Relaxed structures: R-3m PtCoO2(01-12) on Pm-3m ScAl3(110)

4 cells of PtCoO2(01-12) on 3 of ScAl3(110), with [2-1-10] along [1-10]; the film is strained by +2.5% and −0.6% in the plane and −0.4% along its normal. The learned potential PET-MAD placed the film on the substrate, for up to three pairs of terminations. DFT then relaxed up to 6 Å on each side of the interface, with the rest of the substrate held and the rest of the film rigid, and the same atoms of each slab alone.

The interface (36 Al, 20 Co, 40 O, 20 Pt and 12 Sc atoms), relaxed in r2SCAN+rVV10:
128
Lattice="0 5.7692 0 -12.2383 0 0 0 0 35.84" pbc="T T F"
Al -10.198 1.375 6.983
Al -6.119 1.375 6.983
Al -2.039 1.375 6.983
Al -10.2 4.391 6.982
Al -6.12 4.391 6.982
Al -2.041 4.391 6.982
Al -8.164 5.769 8.175
Al -4.084 5.769 8.175
Al -0.005 5.769 8.175
Sc -8.161 2.884 8.406
Sc -4.081 2.884 8.406
Sc -0.002 2.884 8.406
Al -10.2 1.429 9.795
Al -6.12 1.429 9.795
Al -2.041 1.429 9.795
Al -10.199 4.341 9.795
Al -6.119 4.341 9.795
Al -2.04 4.341 9.795
Sc -8.161 0.001 11.247
Sc -4.081 0.001 11.247
Sc -0.002 0.001 11.247
Al -8.16 2.884 11.26
Al -4.081 2.884 11.26
Al -0.001 2.884 11.26
Al -10.204 1.447 12.682
Al -2.042 1.431 12.745
Al -10.191 4.344 12.7
Al -6.127 4.309 12.681
Al -6.107 1.405 12.782
Al -2.039 4.356 12.768
Al -12.18 0.006 14.127
Al -8.214 0.021 14.096
Sc -12.207 2.905 14.116
Sc -8.197 2.867 14.168
Sc -4.062 2.893 14.254
Al -4.071 5.758 14.289
Al -6.31 4.422 15.354
Al -1.877 1.357 15.506
Al -10.216 1.473 15.509
Al -10.184 4.334 15.565
Al -1.946 4.351 15.646
Al -6.111 1.444 15.678
Sc -8.21 0.165 17.045
Sc -12.017 0.088 17.14
Al -3.854 1.938 17.123
Al -12.102 2.992 17.119
Al -7.988 3.047 17.218
Sc -4.529 4.796 17.339
O -8.82 1.725 18.384
O -8.838 4.482 18.406
O -2.767 4.673 18.514
O -2.703 1.813 18.574
Co -10.007 0.235 18.98
Co -10.086 3.12 18.983
Co -3.811 0.4 19.106
Pt -6.877 1.714 19.145
Pt -0.78 1.724 19.129
Co -3.829 3.221 19.119
Pt -6.904 4.575 19.12
Pt -0.844 4.586 19.118
O -11.074 1.661 19.63
O -11.102 4.585 19.621
O -4.957 4.676 19.61
O -4.949 1.782 19.692
O -9.425 3.142 20.934
O -9.424 0.256 20.96
O -3.302 0.293 21.038
O -3.301 3.192 21.049
Pt -7.521 0.268 21.508
Pt -1.385 0.277 21.518
Co -10.546 1.698 21.456
Co -4.439 1.743 21.505
Pt -7.527 3.156 21.506
Co -10.552 4.588 21.451
Co -4.437 4.629 21.496
Pt -1.391 3.164 21.556
O -11.68 0.264 21.992
O -5.58 0.293 22.004
O -11.681 3.147 21.993
O -5.582 3.178 22.005
O -10.058 1.718 23.295
O -3.942 1.721 23.32
O -10.058 4.6 23.292
O -3.943 4.606 23.307
Co -11.192 0.276 23.819
Co -5.073 0.276 23.819
Pt -8.133 1.719 23.818
Pt -2.014 1.719 23.818
Co -11.192 3.161 23.819
Co -5.073 3.161 23.819
Pt -8.133 4.604 23.818
Pt -2.014 4.604 23.818
O -6.198 1.718 24.329
O -0.079 1.718 24.329
O -6.198 4.603 24.329
O -0.079 4.603 24.329
O -10.68 0.276 25.626
O -4.56 0.276 25.626
O -10.68 3.161 25.626
O -4.56 3.161 25.626
Pt -8.745 0.275 26.109
Pt -2.626 0.275 26.109
Pt -8.745 3.16 26.109
Pt -2.626 3.16 26.109
Co -11.8 1.718 26.153
Co -5.681 1.718 26.153
Co -11.8 4.602 26.153
Co -5.681 4.602 26.153
O -6.808 0.275 26.641
O -0.689 0.275 26.641
O -6.808 3.16 26.641
O -0.689 3.16 26.641
O -11.312 1.716 27.995
O -5.192 1.716 27.995
O -11.312 4.601 27.995
O -5.192 4.601 27.995
Co -6.403 0.272 28.441
Co -0.283 0.272 28.441
Pt -9.34 1.719 28.391
Pt -3.221 1.719 28.391
Co -6.403 3.157 28.441
Co -0.283 3.157 28.441
Pt -9.34 4.604 28.391
Pt -3.221 4.604 28.391
O -7.463 1.715 28.939
O -1.344 1.715 28.939
O -7.463 4.599 28.939
O -1.344 4.599 28.939

The strained slab of R-3m PtCoO2(01-12) alone (20 Co, 40 O and 20 Pt atoms), relaxed in r2SCAN+rVV10:
80
Lattice="0 5.7692 0 -12.2383 0 0 0 0 24" pbc="T T F"
O -8.748 1.723 6.847
O -2.63 1.723 6.848
O -8.749 4.608 6.848
O -2.629 4.608 6.847
Co -9.803 0.281 7.357
Co -3.684 0.281 7.357
Pt -6.869 1.723 7.403
Pt -0.75 1.723 7.403
Co -9.804 3.165 7.357
Co -3.684 3.166 7.357
Pt -6.869 4.608 7.403
Pt -0.749 4.608 7.403
O -11.013 1.723 7.818
O -4.893 1.723 7.818
O -11.012 4.608 7.818
O -4.894 4.608 7.818
O -9.409 0.281 9.168
O -3.289 0.281 9.168
O -9.408 3.166 9.168
O -3.289 3.165 9.168
Pt -7.488 0.281 9.696
Pt -1.369 0.281 9.696
Co -10.545 1.723 9.65
Co -4.426 1.723 9.65
Pt -7.488 3.166 9.696
Pt -1.369 3.166 9.696
Co -10.545 4.608 9.65
Co -4.426 4.608 9.65
O -11.678 0.281 10.183
O -5.559 0.281 10.183
O -11.678 3.165 10.183
O -5.558 3.166 10.183
O -10.044 1.723 11.488
O -3.925 1.723 11.488
O -10.044 4.608 11.488
O -3.925 4.608 11.488
Co -11.175 0.281 12.001
Co -5.055 0.281 12.001
Pt -8.116 1.723 12.001
Pt -1.996 1.723 12.001
Co -11.175 3.165 12.001
Co -5.055 3.165 12.001
Pt -8.116 4.608 12.001
Pt -1.996 4.608 12.001
O -6.181 1.723 12.512
O -0.062 1.723 12.512
O -6.181 4.607 12.512
O -0.062 4.607 12.512
O -10.662 0.281 13.808
O -4.543 0.281 13.808
O -10.662 3.165 13.808
O -4.543 3.165 13.808
Pt -8.727 0.279 14.291
Pt -2.608 0.279 14.291
Co -11.783 1.722 14.335
Co -5.664 1.722 14.335
Pt -8.727 3.164 14.291
Pt -2.608 3.164 14.291
Co -11.783 4.606 14.335
Co -5.664 4.606 14.335
O -6.791 0.28 14.823
O -0.672 0.28 14.823
O -6.791 3.164 14.823
O -0.672 3.164 14.823
O -11.294 1.721 16.177
O -5.175 1.721 16.177
O -11.294 4.605 16.177
O -5.175 4.605 16.177
Co -6.385 0.277 16.624
Co -0.266 0.277 16.624
Pt -9.323 1.723 16.573
Pt -3.203 1.723 16.573
Co -6.385 3.161 16.624
Co -0.266 3.161 16.624
Pt -9.323 4.608 16.573
Pt -3.203 4.608 16.573
O -7.446 1.719 17.122
O -1.327 1.719 17.122
O -7.446 4.604 17.122
O -1.327 4.604 17.122

The interface (36 Al, 20 Co, 40 O, 20 Pt and 12 Sc atoms), relaxed in r2SCAN+rVV10:
128
Lattice="0 5.7692 0 -12.2383 0 0 0 0 35.84" pbc="T T F"
Sc -8.161 0.005 6.995
Sc -4.082 0.005 6.995
Sc -0.003 0.005 6.995
Al -8.159 2.89 7.029
Al -4.079 2.89 7.029
Al 0 2.89 7.029
Al -10.199 1.46 8.403
Al -6.119 1.46 8.403
Al -2.04 1.46 8.403
Al -10.198 4.316 8.402
Al -6.119 4.316 8.402
Al -2.039 4.316 8.402
Al -8.16 0.001 9.891
Al -4.08 0.001 9.891
Al -0.001 0.001 9.891
Sc -8.16 2.886 9.961
Sc -4.08 2.886 9.961
Sc -0.001 2.886 9.961
Al -10.198 1.436 11.342
Al -6.119 1.436 11.342
Al -2.039 1.436 11.342
Al -10.198 4.336 11.34
Al -6.118 4.336 11.34
Al -2.039 4.336 11.34
Al -8.111 2.886 12.711
Sc -8.131 0.002 12.758
Sc -4.057 0.002 12.839
Sc -0.079 0.002 12.828
Al -0.09 2.886 12.824
Al -4.053 2.886 12.973
Al -10.219 1.434 14.105
Al -10.219 4.34 14.104
Al -6.056 1.411 14.359
Al -6.056 4.362 14.358
Al -2.132 1.448 14.532
Al -2.132 4.325 14.532
Sc -8.233 2.888 15.408
Al -8.22 0.003 15.508
Sc -12.036 2.888 15.646
Al -12.046 0.003 15.729
Sc -4.358 2.888 16.402
Al -4.175 0.004 16.554
Al -9.893 1.483 17.144
Al -9.892 4.294 17.144
Al -1.555 1.417 17.238
Al -1.556 4.361 17.237
Al -6.892 1.441 17.325
Al -6.892 4.336 17.325
O -10.126 0.005 18.351
O -4.079 0.005 18.427
O -4.083 2.889 18.436
O -10.216 2.89 18.468
Co -11.452 1.451 19.037
Co -5.174 1.454 18.996
Co -11.452 4.328 19.037
Co -5.174 4.325 18.995
Pt -8.139 0.005 19.13
Pt -8.197 2.889 19.093
Pt -2.186 2.89 19.143
Pt -2.178 0.005 19.167
O -6.223 0.005 19.673
O -0.224 0.005 19.667
O -6.246 2.89 19.656
O -0.231 2.89 19.674
O -10.764 1.443 20.944
O -10.764 4.337 20.944
O -4.626 1.448 20.974
O -4.625 4.331 20.974
Co -11.889 0.005 21.472
Co -5.75 0.005 21.476
Pt -8.847 1.449 21.489
Pt -2.731 1.45 21.526
Co -11.888 2.89 21.468
Co -5.755 2.89 21.47
Pt -8.847 4.331 21.489
Pt -2.731 4.33 21.526
O -6.901 1.448 21.989
O -0.782 1.449 21.999
O -6.902 4.332 21.989
O -0.782 4.331 21.999
O -11.384 0.005 23.294
O -5.267 0.005 23.302
O -11.384 2.89 23.293
O -5.267 2.89 23.298
Pt -9.459 0.006 23.811
Pt -3.34 0.006 23.811
Co -6.399 1.448 23.812
Co -0.28 1.448 23.812
Pt -9.459 2.89 23.811
Pt -3.34 2.89 23.811
Co -6.399 4.332 23.812
Co -0.28 4.332 23.812
O -7.525 0.005 24.322
O -1.405 0.005 24.322
O -7.525 2.89 24.322
O -1.405 2.89 24.322
O -12.006 1.447 25.619
O -5.887 1.447 25.619
O -12.006 4.332 25.619
O -5.887 4.332 25.619
Co -7.007 0.004 26.146
Co -0.888 0.004 26.146
Pt -10.071 1.446 26.101
Pt -3.952 1.446 26.101
Co -7.007 2.889 26.146
Co -0.888 2.889 26.146
Pt -10.071 4.331 26.101
Pt -3.952 4.331 26.101
O -8.135 1.446 26.633
O -2.015 1.446 26.633
O -8.135 4.331 26.633
O -2.015 4.331 26.633
O -6.519 0.003 27.988
O -0.4 0.003 27.988
O -6.519 2.888 27.988
O -0.4 2.888 27.988
Pt -10.666 0.005 28.384
Pt -4.547 0.005 28.384
Co -7.729 1.444 28.434
Co -1.61 1.444 28.434
Pt -10.666 2.89 28.384
Pt -4.547 2.89 28.384
Co -7.729 4.328 28.434
Co -1.61 4.328 28.434
O -8.789 0.001 28.932
O -2.67 0.001 28.932
O -8.789 2.886 28.932
O -2.67 2.886 28.932
